Relaxed structures from a DFT study of these cases:
- the reaction MoCl5 → MoCl4* + Cl* at a full inhibitor layer of aniline (bound by aniline + OH* → C6H6N* + H2O; 2.7 per nm²), less one molecule per cell, on amorphous TiO2 with 4.1 OH per nm²
- the reaction O-H* + MoCl5 → O-MoCl4* + HCl at a full inhibitor layer of aniline (bound by aniline + OH* → C6H6N* + H2O; 2.7 per nm²), less one molecule per cell, on amorphous TiO2 with 4.1 OH per nm²
- MoCl5 adsorbed on a full inhibitor layer of aniline (bound by aniline + OH* → C6H6N* + H2O; 2.7 per nm²), less one molecule per cell, on amorphous TiO2 with 4.1 OH per nm²
- the reaction O-H* + MoCl5 → O-MoCl4* + HCl at a full inhibitor layer of aniline (bound by aniline + OH* → C6H6N* + H2O; 2.7 per nm²) on amorphous TiO2 with 4.1 OH per nm²
- the reaction [C6H6N]* + MoCl5 → Cl* + [C6H6N]MoCl4 at a full inhibitor layer of aniline (bound by aniline + OH* → C6H6N* + H2O; 2.7 per nm²), less one molecule per cell, on amorphous TiO2 with 4.1 OH per nm²
- the reaction [C6H6N]* + MoCl5 → Cl* + [C6H6N]MoCl4 at a full inhibitor layer of aniline (bound by aniline + OH* → C6H6N* + H2O; 2.7 per nm²) on amorphous TiO2 with 4.1 OH per nm²
- the reaction MoCl5 → MoCl4* + Cl* at a full inhibitor layer of aniline (bound by aniline + OH* → C6H6N* + H2O; 2.7 per nm²) on amorphous TiO2 with 4.1 OH per nm²
- MoCl5 adsorbed on a full inhibitor layer of aniline (bound by aniline + OH* → C6H6N* + H2O; 2.7 per nm²) on amorphous TiO2 with 4.1 OH per nm²

They can include metastable forms and reference structures, such as a clean host or a free molecule. Learned potentials proposed many of the starting structures, and made any amorphous part.

A slab (C18Cl5H21MoN3O72Ti36, net moment 1 μB), relaxed in r2SCAN+rVV10 with the first 47 atoms held:
156
Lattice="13 0 0 -6.5 11.2583 0 0 0 30" pbc="T T F"
O 7.145 3.862 6
O -3.152 5.491 6.403
O 4.19 3.112 6.476
O 3.922 0.177 6.751
Ti 8.773 4.061 6.781
O -2.293 8.465 6.923
O 9.6 2.466 7.042
Ti 5.65 3.967 7.07
Ti -2.344 6.75 7.475
Ti 3.905 1.723 7.724
O 5.365 5.664 7.66
Ti -2.189 10.043 7.885
O -0.652 6.258 7.987
Ti 9.406 1.253 8.396
O 8.118 4.448 8.43
O 4.618 8.38 8.356
O 4.009 11.092 8.418
O 5.609 2.754 8.466
O 7.615 0.843 8.588
O 2.293 1.978 8.579
O -0.467 9.516 8.633
O -3.709 9.711 8.83
Ti 5.281 6.845 9.042
O 4.681 0.531 9.054
O -3.212 6.684 9.059
O 7.301 7.459 9.077
O 1.489 4.777 9.332
O 6.505 10.214 9.357
Ti 4.756 9.804 9.48
Ti 6.247 1.338 9.596
Ti 8.244 5.801 9.605
Ti 0.101 5.889 9.558
Ti -5.105 9.102 9.731
O 9.809 2.031 9.945
O 3.756 6.204 9.909
Ti 1.299 1.832 10.098
Ti 0.307 9.35 10.187
O 2.165 9.78 10.227
O -0.526 1.768 10.281
O 6.402 5.481 10.282
O 0.693 7.411 10.531
Ti 2.87 4.807 10.566
O -1.097 5.112 10.661
O 4.293 3.589 10.766
O 5.373 8.192 10.752
O -0.17 11.157 10.923
O 1.778 0.325 10.963
O 6.778 2.581 11.075
Ti 10.992 1.4 11.196
O 8.89 5.032 11.155
O 1.81 3.091 11.326
O -1.375 8.972 11.29
O 4.39 10.698 11.275
O -4.398 8.712 11.404
Ti 5.8 4.262 11.454
Ti -2.458 4.933 11.82
Ti 2.673 10.081 11.948
O 10.71 3.034 12.125
O 1.962 5.523 12.088
O 8.804 0.662 12.186
Ti 1.495 7.298 12.3
Ti -2.864 8.567 12.307
O 4.668 5.635 12.401
Ti 5.08 7.546 12.366
O 3.13 8.123 12.393
O 0.939 9.323 12.418
O -2.434 6.76 12.502
Ti 7.451 1.764 12.636
Ti 2.134 0.068 12.738
Ti -0.765 10.367 12.664
O -2.721 10.561 12.729
O 6.816 7.003 12.941
O 11.911 1.156 13.136
Ti 1.859 3.397 13.203
O 6.27 3.887 13.347
O 6.268 0.709 13.483
O 2.141 1.653 13.548
O -5.625 10.293 13.528
O 5.424 8.934 13.567
O -2.21 4.747 13.75
Ti -1.439 2.986 13.845
O 0.48 6.859 13.84
O 0.247 3.724 13.908
H 0.245 5.917 13.91
O 8.377 2.575 14.046
O -3.79 8.157 14.033
Ti 7.286 8.33 14.021
O -1.118 9.207 14.045
Ti 5.409 10.794 14.046
O 3.193 4.082 14.233
Ti 4.723 4.985 14.187
O 3.531 10.493 14.267
Ti -2.941 6.42 14.37
O 8.508 5.533 14.872
H 7.093 0.305 14.998
Ti 7.503 4.092 14.98
O 4.53 6.589 14.991
O 1.414 8.855 15.35
O 10.779 2.492 15.357
Ti -0.376 8.192 15.365
O -1.68 6.831 15.525
O 7.825 0.312 15.646
Ti 9.081 1.85 15.735
O 5.894 4.715 15.715
O 6.815 7.835 15.702
N 6.073 11.033 15.84
Ti 2.614 10.045 15.851
H 2.545 6.808 16.06
H -4.543 9.843 16.119
C 0.795 0.406 16.187
H 0.275 5.813 16.231
C -4.518 10.92 16.244
H 6.023 10.111 16.282
Ti 5.774 6.541 16.447
C 3.195 0.292 16.475
C 0.844 1.775 16.45
H -0.077 2.345 16.475
O 8.142 3.157 16.454
H -2.401 10.956 16.482
C 3.242 1.663 16.698
C 2.062 2.394 16.707
O 4.157 9.176 16.736
O 9.892 0.492 16.79
H 10.871 0.484 16.789
H 4.189 2.158 16.883
H 2.086 3.456 16.908
C 2.237 6.298 16.961
N -0.88 9.086 16.969
C 0.958 5.775 17.073
H -0.257 9.89 17.053
H -2.592 7.122 17.641
Cl 7.272 5.7 17.987
C 3.132 6.17 18.025
N 4.409 6.806 18.004
C -1.647 8.998 18.123
C 0.538 5.135 18.235
H -0.472 4.752 18.314
Cl 1.896 9.529 18.292
C -2.517 7.925 18.361
Mo 4.347 9.03 18.52
Cl 6.629 8.845 18.615
H 4.939 6.452 18.799
H -0.886 10.856 18.901
C -1.559 10.024 19.08
C 2.738 5.455 19.162
C 1.446 4.958 19.27
Cl 4.607 11.134 19.416
C -3.27 7.891 19.524
H -3.94 7.057 19.691
H 3.438 5.323 19.978
H 1.153 4.428 20.168
C -2.323 9.981 20.233
C -3.184 8.914 20.463
Cl 3.777 8.179 20.588
H -2.245 10.785 20.954
H -3.789 8.881 21.361

A slab (C18Cl5H21MoN3O72Ti36, net moment 1 μB), relaxed in r2SCAN+rVV10 with the first 47 atoms held:
156
Lattice="13 0 0 -6.5 11.2583 0 0 0 30" pbc="T T F"
O 7.145 3.862 6
O -3.152 5.491 6.403
O 4.19 3.112 6.476
O 3.922 0.177 6.751
Ti 8.773 4.061 6.781
O -2.293 8.465 6.923
O 9.6 2.466 7.042
Ti 5.65 3.967 7.07
Ti -2.344 6.75 7.475
Ti 3.905 1.723 7.724
O 5.365 5.664 7.66
Ti -2.189 10.043 7.885
O -0.652 6.258 7.987
Ti 9.406 1.253 8.396
O 8.118 4.448 8.43
O 4.618 8.38 8.356
O 4.009 11.092 8.418
O 5.609 2.754 8.466
O 7.615 0.843 8.588
O 2.293 1.978 8.579
O -0.467 9.516 8.633
O -3.709 9.711 8.83
Ti 5.281 6.845 9.042
O 4.681 0.531 9.054
O -3.212 6.684 9.059
O 7.301 7.459 9.077
O 1.489 4.777 9.332
O 6.505 10.214 9.357
Ti 4.756 9.804 9.48
Ti 6.247 1.338 9.596
Ti 8.244 5.801 9.605
Ti 0.101 5.889 9.558
Ti -5.105 9.102 9.731
O 9.809 2.031 9.945
O 3.756 6.204 9.909
Ti 1.299 1.832 10.098
Ti 0.307 9.35 10.187
O 2.165 9.78 10.227
O -0.526 1.768 10.281
O 6.402 5.481 10.282
O 0.693 7.411 10.531
Ti 2.87 4.807 10.566
O -1.097 5.112 10.661
O 4.293 3.589 10.766
O 5.373 8.192 10.752
O -0.17 11.157 10.923
O 1.778 0.325 10.963
O 6.784 2.588 11.066
Ti 10.994 1.399 11.201
O 8.899 5.04 11.158
O 1.808 3.091 11.329
O -1.365 8.966 11.309
O 4.389 10.697 11.275
O -4.398 8.678 11.39
Ti 5.801 4.263 11.451
Ti -2.451 4.927 11.827
Ti 2.67 10.084 11.939
O 10.712 3.031 12.133
O 1.965 5.528 12.088
O 8.809 0.659 12.194
Ti 1.5 7.303 12.302
Ti -2.877 8.554 12.296
O 4.677 5.647 12.41
Ti 5.084 7.559 12.373
O 3.135 8.131 12.397
O 0.943 9.322 12.421
O -2.411 6.755 12.513
Ti 7.456 1.775 12.63
Ti 2.141 0.065 12.737
Ti -0.766 10.364 12.672
O -2.723 10.529 12.738
O 6.824 7.018 12.949
O 11.915 1.154 13.144
Ti 1.858 3.389 13.207
O 6.279 3.892 13.337
O 6.254 0.733 13.456
O -5.615 10.278 13.489
O 2.151 1.65 13.553
O 5.419 8.931 13.597
O -2.207 4.739 13.761
Ti -1.441 2.97 13.86
O 0.247 3.707 13.92
H 0.254 5.937 13.93
O 0.497 6.876 13.855
O 8.382 2.575 14.045
O -3.78 8.156 14.028
Ti 7.286 8.336 14.039
O -1.057 9.272 14.112
Ti 5.416 10.798 14.084
O 3.201 4.079 14.228
Ti 4.728 4.984 14.19
Ti -2.92 6.421 14.375
O 3.546 10.525 14.353
H 7.116 0.298 14.899
O 8.518 5.546 14.871
Ti 7.524 4.096 14.959
O 4.529 6.575 15.022
O 10.779 2.466 15.375
Ti -0.347 8.203 15.396
O 1.455 8.841 15.403
O -1.655 6.842 15.525
O 7.803 0.31 15.595
O 5.914 4.703 15.707
O 6.828 7.81 15.723
Ti 9.079 1.849 15.763
N 6.163 10.986 15.815
Ti 2.6 10.078 15.904
H 2.545 6.808 16.116
H -4.45 9.812 16.104
C 0.87 0.364 16.178
C -4.436 10.889 16.237
H 0.291 5.778 16.31
H 6.038 10.109 16.324
C 0.904 1.733 16.444
O 8.163 3.182 16.448
C 3.27 0.272 16.478
H -0.025 2.289 16.464
Ti 5.794 6.515 16.452
H -2.32 10.944 16.486
C 3.302 1.642 16.705
C 2.115 2.362 16.71
O 4.194 9.238 16.792
O 9.695 0.522 16.941
H 4.244 2.145 16.898
H 2.129 3.424 16.914
C 2.258 6.285 17.016
N -0.849 9.063 17.019
C 0.99 5.737 17.14
H -0.244 9.881 17.106
H 10.371 0.528 17.652
H -2.527 7.067 17.67
Cl 7.262 5.671 18.023
N 4.439 6.82 18.031
C 3.168 6.166 18.068
C -1.605 8.946 18.177
C 0.601 5.079 18.302
H -0.399 4.673 18.392
C -2.458 7.857 18.404
Cl 1.937 9.442 18.366
Mo 4.41 9.002 18.544
Cl 6.687 8.831 18.675
H 4.987 6.457 18.81
H -0.861 10.8 18.981
C 2.804 5.441 19.207
C -1.522 9.956 19.151
C 1.525 4.915 19.326
Cl 4.692 11.19 19.393
C -3.198 7.791 19.573
H -3.855 6.945 19.731
H 3.517 5.321 20.014
H 1.253 4.375 20.224
C -2.272 9.881 20.311
C -3.115 8.797 20.53
Cl 3.848 8.216 20.641
H -2.198 10.673 21.046
H -3.706 8.739 21.436

A slab (C18H21N3O72Ti36), relaxed in r2SCAN+rVV10 with the first 47 atoms held:
150
Lattice="13 0 0 -6.5 11.2583 0 0 0 30" pbc="T T F"
O 7.145 3.862 6
O -3.152 5.491 6.403
O 4.19 3.112 6.476
O 3.922 0.177 6.751
Ti 8.773 4.061 6.781
O -2.293 8.465 6.923
O 9.6 2.466 7.042
Ti 5.65 3.967 7.07
Ti -2.344 6.75 7.475
Ti 3.905 1.723 7.724
O 5.365 5.664 7.66
Ti -2.189 10.043 7.885
O -0.652 6.258 7.987
Ti 9.406 1.253 8.396
O 8.118 4.448 8.43
O 4.618 8.38 8.356
O 4.009 11.092 8.418
O 5.609 2.754 8.466
O 7.615 0.843 8.588
O 2.293 1.978 8.579
O -0.467 9.516 8.633
O -3.709 9.711 8.83
Ti 5.281 6.845 9.042
O 4.681 0.531 9.054
O -3.212 6.684 9.059
O 7.301 7.459 9.077
O 1.489 4.777 9.332
O 6.505 10.214 9.357
Ti 4.756 9.804 9.48
Ti 6.247 1.338 9.596
Ti 8.244 5.801 9.605
Ti 0.101 5.889 9.558
Ti -5.105 9.102 9.731
O 9.809 2.031 9.945
O 3.756 6.204 9.909
Ti 1.299 1.832 10.098
Ti 0.307 9.35 10.187
O 2.165 9.78 10.227
O -0.526 1.768 10.281
O 6.402 5.481 10.282
O 0.693 7.411 10.531
Ti 2.87 4.807 10.566
O -1.097 5.112 10.661
O 4.293 3.589 10.766
O 5.373 8.192 10.752
O -0.17 11.157 10.923
O 1.778 0.325 10.963
O 6.79 2.584 11.054
O 8.9 5.024 11.148
Ti 10.992 1.426 11.199
O 1.795 3.1 11.319
O 4.391 10.733 11.268
Ti 5.808 4.26 11.443
O -4.45 8.728 11.422
O -1.349 8.966 11.367
Ti -2.453 4.932 11.829
Ti 2.675 10.141 11.952
O 1.967 5.512 12.116
O 8.77 0.711 12.166
O 10.688 3.039 12.167
Ti 1.526 7.312 12.295
Ti -2.908 8.556 12.288
O 4.694 5.605 12.354
Ti 5.095 7.523 12.382
O 3.137 8.139 12.351
O 0.942 9.336 12.429
O -2.466 6.759 12.488
Ti 2.193 0.102 12.73
Ti 7.446 1.853 12.663
Ti -0.734 10.387 12.683
O -2.692 10.516 12.778
O 6.816 6.998 13.003
O 11.997 1.215 13.105
Ti 1.888 3.452 13.188
O 6.328 3.893 13.31
O 6.227 0.79 13.427
O 2.272 1.696 13.503
O 5.492 8.994 13.496
O -5.543 10.384 13.626
O -2.165 4.763 13.773
O 0.476 6.882 13.847
Ti -1.445 3.005 13.894
O 0.29 3.655 13.964
H 0.204 5.955 13.952
O -3.763 8.21 14.019
O 3.559 10.54 14.035
Ti 5.495 10.847 13.959
O 8.37 2.603 14.119
Ti 7.309 8.367 14.051
Ti 4.766 4.983 14.181
O 3.232 4.069 14.257
O -0.933 9.433 14.292
Ti -2.94 6.445 14.386
O 4.345 6.719 14.62
H 7.101 0.313 14.943
Ti 7.477 4.161 15.039
O 8.532 5.585 14.99
O 1.601 8.818 15.184
Ti -0.197 8.201 15.345
H 1.038 1.798 15.436
O 10.767 2.423 15.386
O -1.681 6.95 15.449
O 7.866 0.3 15.548
Ti 2.744 10.059 15.6
O 5.873 4.729 15.662
O 6.753 7.977 15.711
Ti 9.037 1.871 15.788
N 5.9 10.997 15.812
Ti 5.009 7.515 16.146
H 5.416 10.194 16.228
C 1.195 1.279 16.369
O 8.132 3.188 16.528
O 4.055 9 16.453
C 0.38 0.189 16.686
H 1.708 6.967 16.696
O 9.759 0.382 16.886
H 2.848 2.501 16.946
H 10.706 0.45 17.068
H 1.801 4.543 17.098
C 2.205 1.676 17.23
C 0.907 6.481 17.246
N -0.325 8.535 17.256
C 0.977 5.116 17.506
H 5.312 5.543 17.516
N 4.835 6.425 17.698
H -1.094 9.041 17.681
C -0.16 7.249 17.751
C -5.927 10.793 17.915
H 6.447 9.944 18.173
C 0.028 4.502 18.307
C 2.396 1.023 18.444
H 0.095 3.441 18.516
C -1.1 6.623 18.586
C 4.055 6.364 18.847
H 3.517 8.444 18.83
C -4.933 11.216 18.784
C -0.995 5.273 18.863
H -1.928 7.205 18.977
H 3.18 1.342 19.119
H 4.407 4.263 19.146
C 3.393 7.495 19.339
H -1.733 4.805 19.506
C 3.891 5.143 19.519
H -4.801 10.702 19.728
C 2.565 7.394 20.445
C 3.063 5.054 20.626
H 2.048 8.277 20.802
H 2.936 4.098 21.121
C 2.388 6.176 21.094
H 1.732 6.102 21.952

A slab (C18Cl5H21MoN3O72Ti36, net moment 1 μB), relaxed in r2SCAN+rVV10 with the first 47 atoms held:
156
Lattice="13 0 0 -6.5 11.2583 0 0 0 30" pbc="T T F"
O 7.145 3.862 6
O -3.152 5.491 6.403
O 4.19 3.112 6.476
O 3.922 0.177 6.751
Ti 8.773 4.061 6.781
O -2.293 8.465 6.923
O 9.6 2.466 7.042
Ti 5.65 3.967 7.07
Ti -2.344 6.75 7.475
Ti 3.905 1.723 7.724
O 5.365 5.664 7.66
Ti -2.189 10.043 7.885
O -0.652 6.258 7.987
Ti 9.406 1.253 8.396
O 8.118 4.448 8.43
O 4.618 8.38 8.356
O 4.009 11.092 8.418
O 5.609 2.754 8.466
O 7.615 0.843 8.588
O 2.293 1.978 8.579
O -0.467 9.516 8.633
O -3.709 9.711 8.83
Ti 5.281 6.845 9.042
O 4.681 0.531 9.054
O -3.212 6.684 9.059
O 7.301 7.459 9.077
O 1.489 4.777 9.332
O 6.505 10.214 9.357
Ti 4.756 9.804 9.48
Ti 6.247 1.338 9.596
Ti 8.244 5.801 9.605
Ti 0.101 5.889 9.558
Ti -5.105 9.102 9.731
O 9.809 2.031 9.945
O 3.756 6.204 9.909
Ti 1.299 1.832 10.098
Ti 0.307 9.35 10.187
O 2.165 9.78 10.227
O -0.526 1.768 10.281
O 6.402 5.481 10.282
O 0.693 7.411 10.531
Ti 2.87 4.807 10.566
O -1.097 5.112 10.661
O 4.293 3.589 10.766
O 5.373 8.192 10.752
O -0.17 11.157 10.923
O 1.778 0.325 10.963
O 6.788 2.557 11.064
Ti 10.991 1.422 11.201
O 8.889 5.035 11.156
O 1.807 3.095 11.324
O -1.392 8.992 11.258
O 4.374 10.725 11.279
Ti 5.814 4.251 11.434
O -4.382 8.771 11.425
Ti -2.463 4.955 11.827
Ti 2.661 10.136 11.963
O 10.697 3.055 12.131
O 1.967 5.529 12.102
O 8.761 0.713 12.188
Ti 1.525 7.307 12.284
Ti -2.837 8.583 12.329
O 4.708 5.595 12.351
Ti 5.092 7.521 12.383
O 3.123 8.149 12.359
O 0.92 9.358 12.432
O -2.453 6.77 12.518
Ti -0.76 10.455 12.59
Ti 2.13 0.071 12.738
Ti 7.446 1.856 12.694
O -2.689 10.614 12.75
O 6.813 7.021 12.989
O 11.91 1.181 13.13
Ti 1.856 3.404 13.191
O 6.348 3.869 13.29
O 6.241 0.748 13.467
O 5.431 8.978 13.53
O 2.109 1.652 13.552
O -5.594 10.338 13.626
O -2.253 4.757 13.768
Ti -1.465 3.013 13.858
O 0.239 3.744 13.898
O 0.514 6.9 13.868
O -1.179 9.088 13.908
H 0.276 5.963 13.983
Ti 5.371 10.813 14.016
O 8.39 2.611 14.122
O -3.783 8.177 14.066
Ti 7.298 8.368 14.071
O 3.241 4.01 14.203
Ti 4.764 4.942 14.165
O 3.464 10.497 14.183
Ti -2.942 6.441 14.419
O 4.334 6.661 14.628
Ti 7.501 4.161 15.037
O 8.529 5.626 15.012
H 7.028 0.377 15.134
Ti -0.4 8.228 15.212
O 10.781 2.478 15.369
O -1.598 6.834 15.525
O 1.31 8.87 15.466
H 0.327 2.247 15.633
O 5.879 4.662 15.638
O 7.847 0.372 15.655
O 6.713 7.97 15.723
Ti 9.066 1.887 15.803
Ti 2.632 10.041 15.822
N 5.912 11.016 15.851
Ti 4.975 7.473 16.158
C 0.863 1.647 16.349
H 5.653 10.128 16.286
O 4.009 8.945 16.443
O 8.166 3.231 16.528
C 0.481 0.323 16.561
H 10.903 0.437 16.658
O 9.928 0.446 16.788
H 2.178 3.244 16.892
Cl -1.341 9.533 16.968
C 1.901 2.211 17.072
H 5.361 5.462 17.336
C -5.342 10.828 17.531
N 4.871 6.302 17.651
H -5.626 9.794 17.702
C 2.563 1.463 18.036
H 9.21 5.17 18.115
C 2.187 0.143 18.261
C -2.731 5.188 18.34
H 10.448 3.045 18.37
H -2.625 7.328 18.382
Cl 1.865 9.878 18.371
C -2.031 3.991 18.462
C -2.085 6.401 18.5
H 3.368 1.898 18.613
C -0.659 4.006 18.711
H -0.108 3.078 18.793
H 4.575 3.939 18.775
C 4.189 6.056 18.833
C -0.71 6.424 18.8
C 0.004 5.208 18.863
H -3.796 10.812 19.008
H 1.068 5.227 19.08
N -0.039 7.594 19.075
Cl 5.69 0.521 19.218
H 0.963 7.407 19.2
H 3.692 8.113 19.21
C 4.099 4.744 19.327
Mo -0.294 9.521 19.36
C 3.598 7.094 19.564
Cl -2.35 9.03 20.296
C 3.428 4.481 20.512
C 2.932 6.82 20.751
H 3.375 3.463 20.879
C 2.837 5.516 21.231
H 2.497 7.637 21.314
Cl 0.708 9.696 21.401
H 2.318 5.312 22.158

A slab (C12ClH15N2O72Ti36), relaxed in r2SCAN+rVV10 with the first 47 atoms held:
138
Lattice="13 0 0 -6.5 11.2583 0 0 0 30" pbc="T T F"
O 7.145 3.862 6
O -3.152 5.491 6.403
O 4.19 3.112 6.476
O 3.922 0.177 6.751
Ti 8.773 4.061 6.781
O -2.293 8.465 6.923
O 9.6 2.466 7.042
Ti 5.65 3.967 7.07
Ti -2.344 6.75 7.475
Ti 3.905 1.723 7.724
O 5.365 5.664 7.66
Ti -2.189 10.043 7.885
O -0.652 6.258 7.987
Ti 9.406 1.253 8.396
O 8.118 4.448 8.43
O 4.618 8.38 8.356
O 4.009 11.092 8.418
O 5.609 2.754 8.466
O 7.615 0.843 8.588
O 2.293 1.978 8.579
O -0.467 9.516 8.633
O -3.709 9.711 8.83
Ti 5.281 6.845 9.042
O 4.681 0.531 9.054
O -3.212 6.684 9.059
O 7.301 7.459 9.077
O 1.489 4.777 9.332
O 6.505 10.214 9.357
Ti 4.756 9.804 9.48
Ti 6.247 1.338 9.596
Ti 8.244 5.801 9.605
Ti 0.101 5.889 9.558
Ti -5.105 9.102 9.731
O 9.809 2.031 9.945
O 3.756 6.204 9.909
Ti 1.299 1.832 10.098
Ti 0.307 9.35 10.187
O 2.165 9.78 10.227
O -0.526 1.768 10.281
O 6.402 5.481 10.282
O 0.693 7.411 10.531
Ti 2.87 4.807 10.566
O -1.097 5.112 10.661
O 4.293 3.589 10.766
O 5.373 8.192 10.752
O -0.17 11.157 10.923
O 1.778 0.325 10.963
O 6.784 2.571 11.059
Ti 10.99 1.421 11.196
O 8.902 5.04 11.157
O 1.806 3.088 11.335
O -1.375 8.979 11.3
O 4.382 10.728 11.266
Ti 5.808 4.258 11.439
O -4.386 8.73 11.417
Ti -2.454 4.951 11.836
Ti 2.665 10.149 11.958
O 10.708 3.047 12.143
O 1.962 5.532 12.097
O 8.758 0.728 12.159
O 4.697 5.604 12.347
Ti 1.518 7.304 12.291
O 3.126 8.147 12.35
Ti -2.854 8.571 12.326
Ti 5.062 7.519 12.376
O 0.93 9.362 12.434
O -2.432 6.764 12.533
Ti -0.75 10.425 12.619
Ti 2.143 0.07 12.733
Ti 7.437 1.855 12.678
O -2.699 10.578 12.75
O 6.805 6.993 12.984
O 11.938 1.174 13.121
Ti 1.853 3.387 13.209
O 6.336 3.886 13.298
O 6.227 0.76 13.451
O 2.114 1.637 13.565
O 5.439 8.955 13.556
O -5.606 10.304 13.561
O -2.244 4.741 13.781
Ti -1.463 2.997 13.871
O 0.234 3.72 13.913
O 0.492 6.898 13.855
H 0.244 5.963 13.964
Ti 7.305 8.327 14.044
O -1.119 9.192 14.042
O 3.49 10.515 14.024
Ti 5.446 10.811 13.99
O 8.363 2.602 14.123
O -3.778 8.18 14.061
O 3.252 4.007 14.188
Ti 4.76 4.959 14.173
Ti -2.922 6.432 14.428
O 4.3 6.682 14.607
H 7.044 0.353 15.015
Ti 7.485 4.17 15.041
O 8.534 5.618 15.01
Ti -0.344 8.234 15.296
O 10.736 2.437 15.365
O 1.427 8.823 15.361
O -1.598 6.831 15.525
O 7.834 0.327 15.584
O 5.881 4.713 15.644
Ti 2.693 10.053 15.613
O 6.729 7.962 15.73
Ti 9.026 1.867 15.796
N 6 11.087 15.821
Ti 4.979 7.523 16.103
C 0.669 0.529 16.232
H -4.572 10.032 16.225
H 5.989 10.161 16.251
O 4.021 9.02 16.361
C -4.614 11.106 16.373
C 0.628 1.898 16.498
H -0.32 2.415 16.47
O 8.133 3.201 16.53
C 3.041 0.54 16.707
H 10.809 0.337 16.796
O 9.83 0.35 16.792
C 1.789 2.585 16.833
H -2.528 11.253 16.806
C 3.001 1.914 16.921
H 1.739 3.648 17.039
H 3.904 2.457 17.176
Cl -0.86 9.205 17.273
H 2.245 7.448 17.378
N 4.691 6.419 17.629
H 5.483 5.812 17.825
C 2.306 6.602 18.054
C 3.546 5.984 18.281
H 0.22 6.645 18.518
C 1.166 6.146 18.699
C 3.601 4.901 19.172
H 4.554 4.416 19.356
C 1.23 5.07 19.579
C 2.455 4.454 19.81
H 0.338 4.719 20.082
H 2.521 3.613 20.489
